Relaxed structures: F-43m InP(110) on Fm-3m Cs2PbCl6(110)

3 cells of InP(110) on 1 of Cs2PbCl6(110), with [1-1-2] along [1-10]; the film is strained by +1.8% and +1.8% in the plane and −1.1% along its normal. The learned potential PET-MAD placed the film on the substrate, for up to three pairs of terminations. DFT then relaxed up to 6 Å on each side of the interface, with the rest of the substrate held and the rest of the film rigid, and the same atoms of each slab alone.

The strained slab of F-43m InP(110) alone (33 In and 33 P atoms), relaxed in r2SCAN+rVV10:
66
Lattice="7.3373 0 0 0 10.3765 0 0 0 34.56" pbc="T T F"
P 6.873 0.249 6.798
P 1.983 3.708 6.799
P 4.428 7.167 6.798
In 1.753 1.276 7.448
In 4.199 4.735 7.448
In 6.644 8.194 7.448
In 5.761 1.038 8.971
In 0.871 4.497 8.971
In 3.316 7.955 8.971
P 3.341 0.154 9.066
P 5.788 3.613 9.066
P 0.896 7.072 9.066
P 6.985 0.17 11.088
In 2.083 1.042 11.136
P 2.094 3.628 11.088
In 4.529 4.502 11.136
P 4.54 7.087 11.088
In 6.974 7.96 11.136
P 3.342 0.153 13.166
In 5.765 1.033 13.167
P 5.788 3.612 13.166
In 0.874 4.492 13.167
P 0.896 7.071 13.166
In 3.319 7.95 13.167
P 7.011 0.153 15.223
In 2.096 1.033 15.224
P 2.119 3.612 15.223
In 4.542 4.492 15.224
P 4.565 7.071 15.223
In 6.988 7.95 15.224
P 3.342 0.153 17.281
In 5.765 1.033 17.281
P 5.788 3.612 17.281
In 0.874 4.492 17.281
P 0.896 7.071 17.281
In 3.319 7.95 17.281
P 7.011 0.153 19.338
In 2.096 1.033 19.338
P 2.119 3.612 19.338
In 4.542 4.492 19.338
P 4.565 7.071 19.338
In 6.988 7.95 19.338
P 3.342 0.153 21.395
In 5.765 1.033 21.395
P 5.788 3.612 21.395
In 0.874 4.492 21.395
P 0.896 7.071 21.395
In 3.319 7.95 21.395
In 2.081 1.046 23.416
In 4.527 4.504 23.416
In 6.972 7.963 23.416
P 6.987 0.17 23.474
P 2.095 3.629 23.474
P 4.541 7.088 23.474
P 3.339 0.156 25.493
P 5.785 3.615 25.493
P 0.894 7.074 25.493
In 5.75 1.046 25.578
In 0.859 4.505 25.578
In 3.304 7.963 25.578
In 1.752 1.272 27.107
In 4.198 4.731 27.107
In 6.644 8.19 27.107
P 6.877 0.245 27.752
P 1.985 3.704 27.752
P 4.431 7.163 27.752
